Relaxed structures: Fm-3m Pt(111) on I41/amd ThSiO4(100)

14 cells of Pt(111) on 2 of ThSiO4(100), with [2-31] along [010]; the film is strained by −0.7% and −3.2% in the plane and +2.8% along its normal. The learned potential PET-MAD placed the film on the substrate, for up to three pairs of terminations. DFT then relaxed up to 6 Å on each side of the interface, with the rest of the substrate held and the rest of the film rigid, and the same atoms of each slab alone.

The interface (O96Pt84Si24Th24), relaxed in r2SCAN+rVV10:
228
Lattice="0 7.1245 0 -12.6614 0 0 0 0 48" pbc="T T F"
O -7.477 3.557 7.141
O -1.147 3.557 7.141
O -6.775 7.122 7.138
O -0.444 7.122 7.138
O -9.014 1.237 8.239
O -2.684 1.237 8.239
O -11.563 2.316 8.236
O -5.233 2.316 8.236
O -11.565 4.799 8.233
O -5.234 4.799 8.233
O -9.013 5.877 8.235
O -2.683 5.877 8.235
Si -12.649 3.557 8.253
Th -9.38 3.558 8.335
Si -6.319 3.557 8.253
Th -3.05 3.558 8.335
Th -11.2 7.118 8.336
Si -7.93 7.12 8.254
Th -4.869 7.118 8.336
Si -1.599 7.12 8.254
O -7.302 3.561 9.609
O -0.971 3.561 9.609
O -6.94 7.122 9.606
O -0.61 7.122 9.606
O -10.009 3.563 10.59
O -3.679 3.563 10.59
O -10.567 7.12 10.59
O -4.236 7.12 10.59
Si -11.069 3.56 11.846
Si -4.738 3.56 11.846
Si -9.507 7.119 11.845
Si -3.176 7.119 11.845
O -8.467 1.256 11.859
O -2.136 1.256 11.859
O -12.108 2.298 11.86
O -5.777 2.298 11.86
Th -7.896 3.557 11.862
Th -1.565 3.557 11.862
O -12.109 4.82 11.862
O -5.778 4.82 11.862
O -8.466 5.859 11.86
O -2.135 5.859 11.86
Th -6.349 7.122 11.861
Th -0.019 7.122 11.861
O -10.54 0 13.111
O -4.21 0 13.111
O -10.035 3.562 13.111
O -3.704 3.562 13.111
O -6.869 0 14.152
O -0.539 0 14.152
O -7.375 3.562 14.152
O -1.044 3.562 14.152
Th -11.079 0 15.412
Si -7.913 0 15.412
Th -4.748 0 15.412
Si -1.583 0 15.412
O -8.957 1.261 15.412
O -2.627 1.261 15.412
O -11.617 2.302 15.412
O -5.287 2.302 15.412
Th -9.496 3.562 15.412
Si -6.331 3.562 15.412
Th -3.165 3.562 15.412
Si 0 3.562 15.412
O -11.617 4.823 15.412
O -5.287 4.823 15.412
O -8.957 5.864 15.412
O -2.627 5.864 15.412
O -6.869 0 16.673
O -0.539 0 16.673
O -7.375 3.562 16.673
O -1.044 3.562 16.673
O -10.54 0 17.714
O -4.21 0 17.714
O -10.035 3.562 17.714
O -3.704 3.562 17.714
Si -9.496 0 18.975
Th -6.331 0 18.975
Si -3.165 0 18.975
Th 0 0 18.975
O -8.452 1.261 18.975
O -2.121 1.261 18.975
O -12.123 2.302 18.975
O -5.792 2.302 18.975
Si -11.079 3.562 18.975
Th -7.913 3.562 18.975
Si -4.748 3.562 18.975
Th -1.583 3.562 18.975
O -12.123 4.823 18.975
O -5.792 4.823 18.975
O -8.452 5.864 18.975
O -2.121 5.864 18.975
O -10.54 0 20.235
O -4.21 0 20.235
O -10.035 3.562 20.235
O -3.704 3.562 20.235
O -6.869 0 21.276
O -0.539 0 21.276
O -7.375 3.562 21.276
O -1.044 3.562 21.276
Th -11.088 0 22.522
Si -7.903 0.005 22.548
Th -4.746 0.002 22.523
O -8.95 1.262 22.541
O -2.619 1.255 22.549
O -11.623 2.301 22.541
O -5.294 2.309 22.549
Th -9.486 3.563 22.524
Th -3.167 3.563 22.522
Si -0.009 3.558 22.548
O -11.622 4.816 22.55
O -5.296 4.827 22.539
O -2.617 5.862 22.54
Si -6.343 3.568 22.559
O -8.952 5.873 22.551
Si -1.57 7.121 22.558
O -6.841 0.018 23.798
O -1.07 3.546 23.799
O -7.389 3.583 23.823
O -0.523 7.109 23.821
O -10.555 0.045 24.8
O -10.016 3.522 24.804
O -3.723 3.604 24.804
O -4.186 7.093 24.807
O -12.2 4.837 25.872
O -8.373 5.862 25.878
Si -3.111 0.039 26.033
O -8.42 1.267 26.03
O -2.038 1.261 25.986
O -12.151 2.309 26.042
O -5.87 2.312 25.975
Si -4.8 3.535 26.028
Si -11.155 3.594 25.964
Si -9.416 7.107 25.961
Th -6.289 0.004 26.112
Th -1.62 3.571 26.111
O -5.805 4.813 26.14
O -2.106 5.884 26.139
Th -7.976 3.576 26.167
Th -12.596 7.121 26.163
O -4.215 0.182 27.222
O -3.693 3.391 27.217
O -10.157 3.739 27.234
O -10.418 6.977 27.229
Pt -7.131 0.043 29.093
Pt -0.803 3.62 29.109
Pt -4.4 0.55 29.244
Pt -6.273 2.596 29.226
Pt -10.733 4.127 29.2
Pt -8.007 4.619 29.217
Pt -12.604 6.164 29.187
Pt -9.851 6.672 29.208
Pt -1.685 1.071 29.266
Pt -11.695 1.602 29.345
Pt -3.561 3.114 29.251
Pt -5.368 5.151 29.337
Pt -8.912 2.058 29.36
Pt -2.576 5.629 29.359
Pt -4.723 2.012 31.506
Pt -2.029 2.554 31.55
Pt -11.066 5.568 31.488
Pt -8.384 6.123 31.51
Pt -0.223 0.486 31.624
Pt -10.185 1.018 31.614
Pt -7.444 1.509 31.601
Pt -11.985 3.054 31.591
Pt -9.249 3.561 31.618
Pt -6.564 4.052 31.625
Pt -3.853 4.582 31.618
Pt -1.115 5.072 31.603
Pt -5.662 6.612 31.593
Pt -2.917 7.119 31.627
Pt -8.629 0.448 33.881
Pt -5.91 0.969 33.858
Pt -3.209 1.472 33.885
Pt -0.49 1.99 33.897
Pt -10.434 2.481 33.922
Pt -7.726 3.004 33.918
Pt -5.014 3.499 33.88
Pt -2.3 4.007 33.886
Pt -12.236 4.528 33.858
Pt -9.538 5.037 33.876
Pt -6.83 5.555 33.881
Pt -4.108 6.044 33.92
Pt -1.393 6.563 33.917
Pt -11.342 7.057 33.873
Pt -4.37 0.415 36.19
Pt -1.657 0.924 36.19
Pt -11.605 1.433 36.19
Pt -8.892 1.942 36.19
Pt -6.179 2.451 36.19
Pt -3.466 2.96 36.19
Pt -0.752 3.468 36.19
Pt -10.701 3.977 36.19
Pt -7.987 4.486 36.19
Pt -5.274 4.995 36.19
Pt -2.561 5.504 36.19
Pt -12.509 6.013 36.19
Pt -9.796 6.522 36.19
Pt -7.083 7.031 36.19
Pt -0.149 0.411 38.508
Pt -10.097 0.92 38.508
Pt -7.384 1.429 38.508
Pt -4.671 1.938 38.508
Pt -1.958 2.447 38.508
Pt -11.906 2.955 38.508
Pt -9.193 3.464 38.508
Pt -6.479 3.973 38.508
Pt -3.766 4.482 38.508
Pt -1.053 4.991 38.508
Pt -11.001 5.5 38.508
Pt -8.288 6.009 38.508
Pt -5.575 6.518 38.508
Pt -2.862 7.027 38.508
Pt -8.589 0.411 40.867
Pt -5.876 0.92 40.867
Pt -3.163 1.429 40.867
Pt -0.45 1.937 40.867
Pt -10.398 2.446 40.867
Pt -7.685 2.955 40.867
Pt -4.972 3.464 40.867
Pt -2.259 3.973 40.867
Pt -12.207 4.482 40.867
Pt -9.494 4.991 40.867
Pt -6.78 5.5 40.867
Pt -4.067 6.009 40.867
Pt -1.354 6.518 40.867
Pt -11.302 7.026 40.867

The strained slab of Fm-3m Pt(111) alone (Pt84), relaxed in r2SCAN+rVV10:
84
Lattice="0 7.1245 0 -12.6614 0 0 0 0 25.6" pbc="T T F"
Pt -4.501 0.496 7.048
Pt -1.788 1.005 7.048
Pt -11.736 1.514 7.048
Pt -9.023 2.023 7.048
Pt -6.31 2.531 7.048
Pt -3.597 3.04 7.048
Pt -0.883 3.549 7.048
Pt -10.832 4.058 7.048
Pt -8.118 4.567 7.048
Pt -5.405 5.076 7.048
Pt -2.692 5.585 7.048
Pt -12.64 6.094 7.048
Pt -9.927 6.603 7.048
Pt -7.214 7.112 7.048
Pt -0.277 0.502 9.368
Pt -10.225 1.01 9.368
Pt -7.512 1.519 9.368
Pt -4.798 2.028 9.368
Pt -2.085 2.537 9.368
Pt -12.034 3.046 9.368
Pt -9.32 3.555 9.368
Pt -6.607 4.064 9.368
Pt -3.894 4.573 9.368
Pt -1.181 5.082 9.368
Pt -11.129 5.59 9.368
Pt -8.416 6.099 9.368
Pt -5.703 6.608 9.368
Pt -2.99 7.117 9.368
Pt -8.701 0.498 11.659
Pt -5.988 1.007 11.659
Pt -3.275 1.516 11.659
Pt -0.561 2.025 11.659
Pt -10.51 2.533 11.659
Pt -7.797 3.042 11.659
Pt -5.083 3.551 11.659
Pt -2.37 4.06 11.659
Pt -12.319 4.569 11.659
Pt -9.605 5.078 11.659
Pt -6.892 5.587 11.659
Pt -4.179 6.096 11.659
Pt -1.466 6.605 11.659
Pt -11.414 7.113 11.659
Pt -4.461 0.49 13.955
Pt -1.748 0.999 13.955
Pt -11.696 1.508 13.955
Pt -8.983 2.017 13.955
Pt -6.269 2.526 13.955
Pt -3.556 3.035 13.955
Pt -0.843 3.544 13.955
Pt -10.791 4.053 13.955
Pt -8.078 4.561 13.955
Pt -5.365 5.07 13.955
Pt -2.652 5.579 13.955
Pt -12.6 6.088 13.955
Pt -9.887 6.597 13.955
Pt -7.174 7.106 13.955
Pt -0.239 0.486 16.273
Pt -10.188 0.995 16.273
Pt -7.475 1.504 16.273
Pt -4.761 2.013 16.273
Pt -2.048 2.522 16.273
Pt -11.997 3.031 16.273
Pt -9.283 3.54 16.273
Pt -6.57 4.048 16.273
Pt -3.857 4.557 16.273
Pt -1.144 5.066 16.273
Pt -11.092 5.575 16.273
Pt -8.379 6.084 16.273
Pt -5.666 6.593 16.273
Pt -2.953 7.102 16.273
Pt -8.68 0.486 18.632
Pt -5.967 0.995 18.632
Pt -3.254 1.504 18.632
Pt -0.541 2.013 18.632
Pt -10.489 2.522 18.632
Pt -7.776 3.03 18.632
Pt -5.062 3.539 18.632
Pt -2.349 4.048 18.632
Pt -12.298 4.557 18.632
Pt -9.584 5.066 18.632
Pt -6.871 5.575 18.632
Pt -4.158 6.084 18.632
Pt -1.445 6.593 18.632
Pt -11.393 7.102 18.632
